Relaxed structures from a DFT study of the recoil ejection of Al from the surface of bare NiAl(110)

They can include metastable forms, forms that only their symmetry keeps from distorting, and reference structures, such as a clean host or a free molecule. Many lattices were held, and may come from another functional. Learned potentials proposed many of the starting structures, and made any amorphous part.

A slab (32 Al and 32 Ni atoms), relaxed in r2SCAN with the first 32 atoms held:
64
Lattice="11.4299 0 0 -5.7149 8.0821 0 0 0 20.1" pbc="T T F"
Al 1.429 0 2
Al 4.286 0 2
Al 7.144 0 2
Al 10.001 0 2
Ni 0 2.021 2
Ni 2.857 2.021 2
Ni 5.715 2.021 2
Ni 8.572 2.021 2
Al -1.429 4.041 2
Al 1.429 4.041 2
Al 4.286 4.041 2
Al 7.144 4.041 2
Ni -2.857 6.062 2
Ni 0 6.062 2
Ni 2.857 6.062 2
Ni 5.715 6.062 2
Ni 0 0 4.021
Ni 2.857 0 4.021
Ni 5.715 0 4.021
Ni 8.572 0 4.021
Al -1.429 2.021 4.021
Al 1.429 2.021 4.021
Al 4.286 2.021 4.021
Al 7.144 2.021 4.021
Ni -2.857 4.041 4.021
Ni 0 4.041 4.021
Ni 2.857 4.041 4.021
Ni 5.715 4.041 4.021
Al -4.286 6.062 4.021
Al -1.429 6.062 4.021
Al 1.429 6.062 4.021
Al 4.286 6.062 4.021
Ni -0.001 2.02 6.019
Ni 2.858 2.021 6.019
Ni 5.716 2.021 6.019
Ni 8.573 2.02 6.019
Ni -2.858 6.063 6.018
Ni 0.001 6.061 6.019
Ni 2.857 6.06 6.019
Ni 5.715 6.062 6.019
Al 1.428 0 6.055
Al 4.286 0 6.056
Al 7.143 0.001 6.056
Al 10.001 0 6.056
Al -1.429 4.042 6.055
Al 1.429 4.04 6.055
Al 4.286 4.041 6.055
Al 7.144 4.041 6.055
Ni 0 0 7.973
Ni 2.856 -0.001 7.973
Ni 5.714 0 7.974
Ni -2.856 4.042 7.973
Ni 0 4.041 7.973
Ni 2.857 4.04 7.974
Ni 5.715 4.042 7.973
Ni 2.856 8.081 7.974
Al -1.429 2.02 8.145
Al 1.428 2.02 8.145
Al 4.286 2.021 8.146
Al 7.144 2.021 8.145
Al -4.286 6.062 8.145
Al -1.428 6.062 8.145
Al 1.429 6.061 8.146
Al 4.286 6.061 8.145
